Relaxed structures: Sc2Ir6B

In Sc2Ir6B, a fraction x of the Sc atoms was replaced by Y. Every composition used one cell of 9 atoms with 2 of these sites, and the atoms and the lattice relaxed.

Sc2Ir6B (Fm-3m), relaxed in r2SCAN (our DFT code):
{"group": "Fm-3m", "cell": {"a": 8.011}, "sites": [["B", "4a", 0, 0, 0], ["Ir", "24e", 0, 0, 0.259], ["Sc", "8c", 0.25, 0.25, 0.25]]}

Sc2Ir6B (Fm-3m), relaxed in PBEsol (our DFT code):
{"group": "Fm-3m", "cell": {"a": 7.972}, "sites": [["B", "4a", 0, 0, 0], ["Ir", "24e", 0, 0, 0.2593], ["Sc", "8c", 0.25, 0.25, 0.25]]}

Sc2Ir6B (Fm-3m), relaxed in TM (VASP):
{"group": "Fm-3m", "cell": {"a": 7.992}, "sites": [["B", "4a", 0, 0, 0], ["Ir", "24e", 0, 0, 0.2593], ["Sc", "8c", 0.25, 0.25, 0.25]]}

Sc2Ir6B (Fm-3m), relaxed in HSE06 (our DFT code):
{"group": "Fm-3m", "cell": {"a": 7.981}, "sites": [["B", "4a", 0, 0, 0], ["Ir", "24e", 0, 0, 0.2585], ["Sc", "8c", 0.25, 0.25, 0.25]]}

YScIr6B (F-43m), relaxed in PBEsol (our DFT code):
{"group": "F-43m", "cell": {"a": 8.063}, "sites": [["B", "4a", 0, 0, 0], ["Ir", "24f", 0, 0, 0.2592], ["Sc", "4c", 0.25, 0.25, 0.25], ["Y", "4d", 0.25, 0.25, 0.75]]}

YScIr6B (F-43m), relaxed in TM (VASP):
{"group": "F-43m", "cell": {"a": 8.083}, "sites": [["B", "4a", 0, 0, 0], ["Ir", "24f", 0, 0, 0.2591], ["Sc", "4c", 0.25, 0.25, 0.25], ["Y", "4d", 0.25, 0.25, 0.75]]}

YScIr6B (F-43m), relaxed in HSE06 (our DFT code):
{"group": "F-43m", "cell": {"a": 8.074}, "sites": [["B", "4a", 0, 0, 0], ["Ir", "24f", 0, 0, 0.2583], ["Sc", "4c", 0.25, 0.25, 0.25], ["Y", "4d", 0.25, 0.25, 0.75]]}

Y2Ir6B (Fm-3m), relaxed in PBEsol (our DFT code):
{"group": "Fm-3m", "cell": {"a": 8.152}, "sites": [["B", "4a", 0, 0, 0], ["Ir", "24e", 0, 0, 0.259], ["Y", "8c", 0.25, 0.25, 0.25]]}

Y2Ir6B (Fm-3m), relaxed in HSE06 (our DFT code):
{"group": "Fm-3m", "cell": {"a": 8.165}, "sites": [["B", "4a", 0, 0, 0], ["Ir", "24e", 0, 0, 0.2582], ["Y", "8c", 0.25, 0.25, 0.25]]}
